Relaxed structures from a DFT study of interstitial Cu at the Ga core of the 30° Shockley partial in GaAs (F-43m)

They can include metastable forms and reference structures, such as a clean host or a free molecule. Learned potentials proposed many of the starting structures, and made any amorphous part.

The defect in the dipole's cell (As288CuGa288, charge +1), relaxed in r2SCAN:
577
Lattice="21.4436 -19.6645 0.9696 20.3312 19.6645 -0.8532 0 0 16.0337" pbc="T T T"
As 12.496 9.407 -0.358
Ga 28.723 10.227 -0.289
As 17.195 6.134 -0.183
As 24.149 6.13 -0.155
Ga 19.514 6.944 -0.151
Ga 26.455 6.944 -0.209
As 19.489 9.396 -0.163
As 26.426 9.392 -0.21
Ga 14.831 10.214 -0.232
Ga 21.805 10.209 -0.158
As 14.859 12.675 -0.204
Ga 17.258 3.684 -0.118
As 21.807 12.663 -0.121
Ga 17.191 13.488 -0.131
Ga 24.116 13.478 -0.15
As 24.139 15.932 -0.075
As 17.256 15.943 -0.045
Ga 19.587 16.779 -0.019
As 12.969 -0.456 0.142
Ga 15.213 0.415 0.053
Ga 26.85 -2.868 0.22
Ga 12.987 -2.917 0.288
As 31.64 -3.585 0.412
Ga 10.731 -6.304 0.469
Ga 31.625 -6.071 0.502
As 10.758 -3.896 0.476
As 8.393 -7.005 0.595
Ga 6.102 -2.901 0.72
Ga 34.004 -2.813 0.863
As 6.141 -0.427 0.86
Ga 3.904 0.442 0.967
As 41.228 -0.423 1.099
Ga 38.941 0.414 1.158
As 4.221 2.885 1.204
As 34.185 -0.37 1.268
Ga 6.582 3.685 1.268
As 6.637 6.143 1.369
Ga 34.5 3.753 1.498
As 34.53 6.194 1.532
Ga 8.983 6.924 1.557
Ga 11.331 10.25 1.62
As 11.427 2.809 1.683
As 32.193 3.013 1.659
As 13.689 6.131 1.722
Ga 29.911 7.004 1.666
As 29.893 9.441 1.692
As 9.583 -0.622 1.764
Ga 13.742 3.675 1.798
Ga 27.676 3.696 1.834
As 27.622 6.147 1.788
Ga 16.017 6.947 1.806
As 16.002 9.403 1.786
As 22.961 9.392 1.843
Ga 18.327 10.214 1.839
Ga 25.271 10.204 1.804
As 25.264 12.654 1.835
As 30.052 -0.41 1.922
Ga 25.496 0.431 1.915
As 18.43 2.859 1.91
As 25.38 2.875 1.904
Ga 20.739 3.676 1.918
As 20.678 6.126 1.862
Ga 22.989 6.941 1.851
As 18.342 12.67 1.876
Ga 20.662 13.488 1.894
As 23.214 -0.418 2.047
As 20.712 15.944 1.978
Ga 23.028 16.775 1.958
As 16.276 -0.415 2.114
Ga 11.766 0.396 2.075
Ga 18.571 0.411 2.068
As 18.733 -16.787 2.206
Ga 21.045 -15.957 2.175
As 21.037 -3.686 2.19
Ga 16.408 -2.867 2.217
Ga 23.344 -2.869 2.18
As 21.107 -13.503 2.25
Ga 16.503 -12.666 2.309
Ga 23.427 -12.687 2.261
As 16.503 -10.217 2.334
As 23.449 -10.23 2.289
Ga 18.812 -9.405 2.29
Ga 25.773 -9.423 2.332
As 18.788 -6.952 2.274
As 25.764 -6.963 2.303
Ga 21.099 -6.14 2.256
As 14.116 -3.703 2.307
As 28.051 -3.695 2.262
Ga 30.371 -2.825 2.343
Ga 32.183 0.663 2.291
Ga 14.157 -6.157 2.352
Ga 28.09 -6.156 2.365
Ga 9.557 -3.01 2.408
As 30.452 -10.263 2.482
Ga 11.879 -9.438 2.465
As 11.863 -6.996 2.495
As 32.799 -6.936 2.538
Ga 7.235 -6.2 2.615
As 7.252 -3.756 2.67
Ga 7.495 0.413 2.746
Ga 35.142 -6.152 2.758
As 35.197 -3.694 2.843
Ga 37.554 -2.889 2.938
As 2.835 -0.425 2.976
Ga 0.552 0.421 3.036
As 37.798 -0.436 3.145
Ga 35.52 0.369 3.241
As 7.797 2.827 3.26
As 35.62 2.858 3.455
Ga 10.17 3.585 3.609
As 10.164 6.071 3.595
Ga 33.387 6.997 3.557
Ga 31.108 3.866 3.684
As 31.054 6.275 3.675
Ga 12.493 6.929 3.701
As 12.497 9.404 3.651
Ga 28.737 10.226 3.718
As 14.926 2.855 3.845
As 17.189 6.127 3.827
Ga 26.462 6.953 3.801
As 19.49 9.395 3.845
As 26.432 9.402 3.798
Ga 14.829 10.22 3.778
As 14.85 12.683 3.808
Ga 28.923 0.489 3.88
As 21.912 2.858 3.933
As 28.841 2.923 3.852
Ga 17.25 3.674 3.894
Ga 24.209 3.678 3.908
As 24.157 6.129 3.853
Ga 19.51 6.941 3.859
Ga 21.807 10.212 3.851
As 21.818 12.668 3.885
Ga 17.183 13.489 3.883
Ga 24.131 13.488 3.857
As 24.183 15.946 3.93
As 26.574 -0.394 4.025
Ga 22.053 0.411 4.043
As 17.238 15.945 3.976
Ga 19.566 16.776 3.995
As 19.764 -0.416 4.062
Ga 15.055 0.411 4.087
As 22.186 -16.782 4.173
Ga 17.583 -15.962 4.228
Ga 24.514 -15.954 4.185
As 17.577 -3.689 4.218
As 24.484 -3.708 4.232
Ga 19.875 -2.867 4.187
Ga 26.774 -2.923 4.18
As 12.732 -0.436 4.198
As 17.641 -13.504 4.297
As 24.584 -13.499 4.269
Ga 19.951 -12.685 4.263
Ga 26.917 -12.69 4.333
As 19.964 -10.228 4.292
Ga 22.28 -9.417 4.29
As 15.329 -6.962 4.34
As 22.26 -6.961 4.271
Ga 24.581 -6.166 4.293
Ga 17.631 -6.141 4.28
Ga 12.94 -2.884 4.3
As 13.052 -10.235 4.436
As 26.951 -10.226 4.352
Ga 15.352 -9.409 4.35
As 29.312 -6.943 4.389
As 31.668 -3.586 4.416
Ga 29.287 -9.422 4.459
Ga 10.672 -6.141 4.487
Ga 31.643 -6.073 4.506
As 10.637 -3.662 4.5
As 8.385 -6.992 4.604
Ga 6.171 -2.902 4.722
As 6.417 -0.438 4.817
Ga 32.297 0.682 4.759
Ga 34.056 -2.846 4.855
Ga 4.092 0.416 4.938
As 41.155 -0.424 5.129
Ga 38.87 0.417 5.202
As 4.25 2.873 5.202
Cu 28.385 -1.428 5.344
As 34.382 -0.431 5.268
Ga 6.598 3.675 5.261
As 6.647 6.137 5.366
Ga 34.517 3.754 5.481
As 34.536 6.194 5.541
As 32.229 2.972 5.633
Ga 8.987 6.925 5.559
Ga 11.331 10.25 5.628
As 11.385 2.785 5.714
As 13.677 6.113 5.735
Ga 29.905 7.009 5.71
As 29.89 9.444 5.714
Ga 13.722 3.65 5.815
As 27.616 6.148 5.802
Ga 16.008 6.937 5.814
As 15.998 9.395 5.792
Ga 18.325 10.209 5.846
Ga 25.269 10.199 5.814
As 25.258 12.648 5.85
As 18.436 2.859 5.916
As 25.364 2.866 5.922
Ga 20.743 3.676 5.928
Ga 27.653 3.697 5.853
As 20.68 6.126 5.869
Ga 22.99 6.938 5.858
As 22.96 9.389 5.85
As 18.345 12.665 5.88
Ga 20.665 13.487 5.897
Ga 18.59 0.41 6.041
As 20.72 15.943 5.975
Ga 23.035 16.781 5.951
As 16.301 -0.421 6.06
As 23.177 -0.42 6.08
As 30.364 -0.341 6.06
Ga 25.454 0.419 6.056
As 18.718 -16.785 6.219
Ga 21.035 -15.955 6.187
As 21.032 -3.689 6.209
Ga 16.409 -2.872 6.21
Ga 23.335 -2.865 6.23
As 21.102 -13.5 6.261
Ga 16.507 -12.666 6.317
Ga 23.423 -12.679 6.272
As 16.504 -10.217 6.347
As 23.45 -10.222 6.298
Ga 18.812 -9.406 6.302
Ga 25.777 -9.416 6.345
As 18.786 -6.953 6.288
As 25.771 -6.95 6.318
Ga 14.161 -6.161 6.346
Ga 21.097 -6.142 6.272
As 14.119 -3.709 6.285
As 28.102 -3.678 6.339
Ga 11.625 0.384 6.272
Ga 11.878 -9.442 6.44
As 11.866 -7.002 6.436
Ga 28.115 -6.184 6.365
Ga 30.501 -2.828 6.406
As 30.453 -10.261 6.491
As 32.796 -6.936 6.552
Ga 7.228 -6.213 6.633
Ga 9.524 -3.009 6.625
As 7.226 -3.773 6.715
Ga 35.137 -6.148 6.78
As 35.182 -3.687 6.883
As 2.873 -0.417 6.914
Ga 7.351 0.434 6.947
Ga 37.534 -2.876 6.96
Ga 0.584 0.421 6.991
As 37.706 -0.416 7.2
As 9.516 -0.615 7.255
Ga 35.413 0.451 7.332
As 7.759 2.853 7.288
As 35.602 2.905 7.478
Ga 10.148 3.602 7.631
As 10.155 6.082 7.606
Ga 33.375 6.996 7.565
Ga 31.087 3.73 7.677
As 31.072 6.18 7.674
Ga 12.489 6.932 7.709
As 12.496 9.406 7.66
Ga 28.723 10.226 7.73
As 28.812 2.892 7.849
As 17.195 6.134 7.834
Ga 26.453 6.943 7.816
As 26.426 9.392 7.808
Ga 14.831 10.214 7.785
As 14.859 12.676 7.814
As 14.947 2.853 7.852
As 21.906 2.855 7.947
Ga 17.258 3.684 7.899
Ga 24.206 3.679 7.925
As 24.148 6.128 7.866
Ga 19.514 6.944 7.866
As 19.489 9.396 7.854
Ga 21.805 10.209 7.859
As 21.806 12.663 7.895
Ga 17.191 13.489 7.886
Ga 24.116 13.479 7.867
As 24.139 15.932 7.942
As 26.694 -0.414 8.029
Ga 28.992 0.454 7.965
As 17.256 15.944 7.973
Ga 19.587 16.779 7.998
As 19.716 -0.416 8.083
Ga 15.213 0.415 8.07
Ga 22.012 0.405 8.07
As 22.194 -16.783 8.171
Ga 17.583 -15.956 8.245
Ga 24.523 -15.957 8.182
As 17.557 -3.686 8.229
As 24.534 -3.688 8.237
Ga 19.858 -2.866 8.199
As 12.969 -0.457 8.158
As 17.64 -13.5 8.309
As 24.588 -13.501 8.269
Ga 19.951 -12.682 8.275
Ga 26.922 -12.7 8.335
As 19.969 -10.226 8.301
Ga 22.284 -9.412 8.301
As 22.271 -6.956 8.28
Ga 17.618 -6.14 8.291
Ga 24.589 -6.144 8.311
Ga 12.987 -2.917 8.304
Ga 26.85 -2.865 8.288
As 13.029 -10.22 8.445
As 26.951 -10.234 8.36
Ga 15.338 -9.411 8.36
As 15.312 -6.96 8.352
As 29.297 -6.939 8.423
Ga 29.283 -9.42 8.469
Ga 10.731 -6.305 8.486
Ga 31.636 -6.095 8.529
As 10.758 -3.896 8.493
As 31.679 -3.615 8.481
As 8.393 -7.006 8.612
Ga 6.101 -2.901 8.737
Ga 34.033 -2.806 8.895
As 6.141 -0.427 8.876
Ga 3.903 0.442 8.983
As 41.226 -0.422 9.115
Ga 38.937 0.413 9.175
As 4.221 2.885 9.221
As 34.168 -0.363 9.294
Ga 6.582 3.685 9.284
As 6.637 6.143 9.387
Ga 34.492 3.751 9.52
As 34.528 6.191 9.551
Ga 8.982 6.926 9.574
Ga 11.332 10.244 9.641
As 11.427 2.809 9.699
As 32.192 2.993 9.689
As 13.689 6.131 9.739
Ga 29.91 6.997 9.687
As 29.892 9.436 9.709
As 9.583 -0.622 9.781
Ga 13.742 3.675 9.815
As 27.621 6.14 9.808
Ga 16.017 6.946 9.823
As 16.002 9.403 9.803
Ga 25.269 10.205 9.821
As 18.429 2.858 9.928
As 25.379 2.86 9.927
Ga 20.738 3.676 9.939
Ga 27.674 3.687 9.876
As 20.677 6.126 9.879
Ga 22.988 6.942 9.87
As 22.96 9.392 9.86
Ga 18.327 10.215 9.856
As 18.342 12.67 9.893
As 25.263 12.655 9.852
Ga 20.661 13.489 9.91
As 30.047 -0.414 9.996
Ga 25.508 0.41 10.029
As 20.712 15.944 9.994
Ga 23.028 16.775 9.975
As 16.274 -0.415 10.131
As 23.213 -0.42 10.066
Ga 11.766 0.395 10.092
Ga 18.569 0.411 10.088
As 18.732 -16.788 10.223
Ga 21.044 -15.958 10.191
As 21.038 -3.686 10.21
Ga 16.406 -2.867 10.235
Ga 23.346 -2.87 10.218
As 21.107 -13.503 10.267
Ga 16.501 -12.668 10.327
Ga 23.427 -12.687 10.278
As 23.449 -10.23 10.307
Ga 18.811 -9.406 10.307
As 18.788 -6.953 10.291
As 25.765 -6.962 10.327
Ga 21.099 -6.139 10.276
As 14.115 -3.704 10.324
As 28.052 -3.686 10.32
As 16.503 -10.219 10.351
Ga 25.773 -9.421 10.352
Ga 14.156 -6.158 10.368
Ga 28.089 -6.143 10.4
Ga 9.557 -3.01 10.424
Ga 30.371 -2.827 10.371
Ga 32.178 0.655 10.394
As 30.451 -10.261 10.502
Ga 11.877 -9.44 10.482
As 11.862 -6.998 10.512
As 32.801 -6.946 10.567
Ga 7.234 -6.2 10.631
As 7.252 -3.756 10.686
Ga 35.143 -6.154 10.778
Ga 7.495 0.413 10.763
As 35.205 -3.696 10.873
Ga 37.559 -2.889 10.96
As 2.834 -0.425 10.992
Ga 0.551 0.421 11.051
As 37.795 -0.435 11.162
Ga 35.515 0.37 11.258
As 7.796 2.827 11.277
As 35.62 2.858 11.473
Ga 10.17 3.585 11.626
As 10.164 6.07 11.611
Ga 33.381 6.992 11.575
Ga 31.085 3.851 11.702
As 31.052 6.264 11.693
Ga 12.493 6.928 11.719
As 12.497 9.402 11.672
Ga 28.737 10.226 11.733
As 17.188 6.127 11.843
Ga 26.462 6.954 11.817
As 26.432 9.403 11.814
Ga 14.829 10.218 11.796
As 14.851 12.681 11.827
As 14.925 2.855 11.863
As 28.842 2.864 11.861
Ga 17.249 3.674 11.912
Ga 24.212 3.677 11.924
As 24.157 6.129 11.87
Ga 19.509 6.942 11.876
As 19.49 9.396 11.862
Ga 21.806 10.213 11.868
As 21.818 12.669 11.902
Ga 17.183 13.488 11.901
Ga 24.131 13.489 11.874
As 24.183 15.947 11.947
Ga 28.91 0.387 12.008
As 21.913 2.857 11.95
As 17.24 15.944 11.996
Ga 19.568 16.776 12.014
As 19.762 -0.417 12.08
As 26.627 -0.423 12.067
Ga 15.054 0.411 12.104
Ga 22.052 0.407 12.059
As 22.185 -16.783 12.189
Ga 17.582 -15.961 12.245
Ga 24.514 -15.954 12.201
As 17.574 -3.69 12.235
As 24.526 -3.694 12.241
Ga 19.873 -2.868 12.203
As 12.731 -0.436 12.215
As 17.641 -13.503 12.314
As 24.584 -13.499 12.286
Ga 19.951 -12.683 12.28
Ga 26.916 -12.689 12.35
As 19.965 -10.227 12.309
Ga 22.281 -9.413 12.307
As 22.263 -6.958 12.289
Ga 17.63 -6.142 12.296
Ga 24.582 -6.148 12.315
Ga 12.939 -2.884 12.316
Ga 26.84 -2.867 12.278
As 26.951 -10.226 12.369
Ga 15.35 -9.411 12.367
As 15.328 -6.963 12.357
As 29.301 -6.939 12.425
As 31.665 -3.587 12.436
As 13.051 -10.238 12.453
Ga 29.285 -9.414 12.478
Ga 10.672 -6.141 12.503
Ga 31.631 -6.072 12.526
As 10.637 -3.662 12.517
As 8.384 -6.992 12.619
Ga 6.171 -2.902 12.739
As 6.417 -0.438 12.834
Ga 34.049 -2.843 12.876
Ga 32.264 0.654 12.877
Ga 4.091 0.416 12.954
As 41.157 -0.424 13.145
Ga 38.872 0.417 13.217
As 4.25 2.873 13.219
As 34.386 -0.429 13.287
Ga 6.597 3.675 13.278
As 6.647 6.137 13.383
Ga 34.515 3.757 13.497
As 32.232 2.979 13.649
As 34.537 6.196 13.558
Ga 8.987 6.925 13.575
Ga 11.329 10.253 13.646
As 11.385 2.785 13.731
Ga 29.902 7.012 13.721
As 29.89 9.446 13.729
Ga 13.722 3.65 13.833
Ga 27.666 3.693 13.84
As 13.677 6.112 13.753
As 27.616 6.145 13.814
Ga 16.008 6.936 13.832
As 15.999 9.394 13.809
Ga 25.268 10.201 13.83
As 18.436 2.859 13.933
As 25.372 2.861 13.932
Ga 20.744 3.676 13.942
As 20.68 6.126 13.885
Ga 22.99 6.94 13.872
As 22.96 9.391 13.867
Ga 18.326 10.209 13.863
As 25.258 12.649 13.866
As 18.345 12.664 13.897
Ga 20.665 13.487 13.914
As 30.252 -0.353 13.963
Ga 25.47 0.41 14.043
As 20.721 15.943 13.993
Ga 23.036 16.781 13.969
As 16.3 -0.42 14.077
As 23.186 -0.422 14.09
Ga 18.589 0.411 14.057
As 18.719 -16.785 14.235
Ga 21.035 -15.955 14.203
As 21.035 -3.688 14.222
Ga 16.408 -2.872 14.227
Ga 23.341 -2.871 14.22
As 21.103 -13.5 14.277
Ga 16.507 -12.664 14.333
Ga 23.422 -12.679 14.288
As 23.45 -10.222 14.315
Ga 18.812 -9.404 14.318
As 18.786 -6.952 14.305
As 25.775 -6.951 14.331
Ga 21.096 -6.14 14.286
As 14.118 -3.709 14.302
As 28.078 -3.665 14.303
Ga 11.624 0.384 14.289
As 16.505 -10.215 14.363
Ga 25.776 -9.412 14.36
Ga 14.161 -6.161 14.362
Ga 28.103 -6.129 14.398
Ga 30.402 -2.785 14.35
As 30.453 -10.263 14.506
Ga 11.878 -9.441 14.456
As 11.866 -7.001 14.452
As 32.792 -6.934 14.57
Ga 7.229 -6.213 14.65
Ga 9.524 -3.009 14.642
As 7.226 -3.773 14.732
Ga 35.134 -6.149 14.796
As 35.179 -3.69 14.899
As 2.873 -0.417 14.931
Ga 37.532 -2.877 14.978
Ga 0.585 0.422 15.008
Ga 7.351 0.434 14.964
As 37.715 -0.418 15.217
As 9.516 -0.615 15.272
Ga 35.425 0.448 15.339
As 7.758 2.853 15.305
As 35.605 2.904 15.491
Ga 10.148 3.602 15.648
As 10.156 6.081 15.622
Ga 33.376 6.999 15.58
Ga 31.087 3.744 15.677
As 31.071 6.192 15.688
Ga 12.489 6.933 15.726
Ga 28.999 0.456 15.903
As 14.947 2.853 15.869
As 28.815 2.895 15.85
Ga 24.209 3.682 15.925
As 26.708 -0.418 16.015
As 21.909 2.855 15.961
As 19.719 -0.415 16.098
Ga 22.016 0.405 16.074
As 22.194 -16.783 16.188
Ga 24.523 -15.957 16.199
As 17.558 -3.685 16.245
As 24.535 -3.688 16.241
Ga 19.86 -2.866 16.21
Ga 17.585 -15.956 16.261
As 17.641 -13.499 16.325
As 24.588 -13.501 16.285
Ga 19.952 -12.682 16.291
As 19.969 -10.226 16.317
Ga 22.284 -9.412 16.316
As 22.269 -6.956 16.295
Ga 17.618 -6.138 16.306
Ga 24.587 -6.145 16.316
Ga 26.922 -12.699 16.351
As 26.952 -10.234 16.374
Ga 15.339 -9.409 16.376
As 15.312 -6.958 16.368
As 29.298 -6.944 16.428
As 13.03 -10.217 16.462
Ga 29.285 -9.42 16.482
